Relaxed point defects in La3Cu3Bi4 (I-43d)

Each is one defect in a periodic cell, named by the atoms that it adds and removes. Nearby atoms may have rearranged, and its site needn't be the most stable one. Unless it was free, the lattice is the bulk crystal's, which may come from another functional.

One interstitial Cu atom (Bi24Cu19La18, charge +1), relaxed in r2SCAN+rVV10:
61
Lattice="0 -10.0244 0 0 0 10.0244 -15.0366 -5.0122 5.0122" pbc="T T T"
Bi -0.835 -5.813 0.833
Bi -3.358 -1.684 1.672
La -3.796 -4.996 2.447
La -6.334 -10.029 2.526
Cu -1.28 -9.98 2.459
Bi -3.381 -8.304 3.311
Bi -6.741 -6.716 3.347
Cu -5.054 -2.49 3.736
La -10.059 -7.534 3.787
La -0.028 -7.527 3.78
Bi -9.261 -10.849 4.225
Bi -10.89 -4.217 4.224
Bi -0.891 -4.211 4.242
La -2.548 -1.155 4.873
La -12.547 -11.272 5.036
Cu -7.53 -8.8 5.043
Cu -12.562 -6.3 5.017
Cu -2.535 -6.299 5.006
La -7.609 -3.746 5.02
Bi -4.379 -4.334 5.694
Bi -14.236 -14.23 5.847
Bi -5.857 -10.881 5.853
Cu -10.065 -12.546 6.285
La -5.05 -7.593 6.309
Cu -0.139 -2.513 6.313
La -15.022 -7.553 6.388
Bi -1.735 -8.365 6.71
Bi -11.759 -8.345 6.739
Bi -8.367 -6.71 6.723
Cu -2.889 -2.871 7.114
La -8.834 -10.02 7.536
La -11.333 -5.033 7.539
Cu -6.338 -5.002 7.523
Cu -3.753 -10.163 7.554
Cu -13.822 -10.061 7.582
La -1.202 -5.154 7.551
Bi -11.755 -11.723 8.357
Bi -8.412 -3.331 8.351
Bi -1.507 -1.487 8.571
Cu -10.037 -7.516 8.794
La -5.159 -2.506 8.882
Bi -5.867 -9.22 9.226
Bi -4.252 -5.812 9.2
Bi -14.274 -5.828 9.257
Cu -2.5 -3.724 9.938
Cu -12.517 -13.791 10.028
Cu -7.582 -11.263 10.047
La -7.556 -6.275 10.037
La -12.577 -8.762 10.057
La -2.553 -8.679 10.058
Bi -9.261 -9.2 10.858
Bi -10.857 -5.836 10.859
La -10.052 -12.537 11.302
Cu -5.059 -7.519 11.277
Bi -13.342 -11.72 11.726
Bi -6.782 -3.322 11.739
Cu -11.316 -10.005 12.535
La -13.732 -4.99 12.514
Cu -8.813 -5.046 12.572
Bi -13.403 -8.342 13.359
Cu -15.001 -12.572 13.812
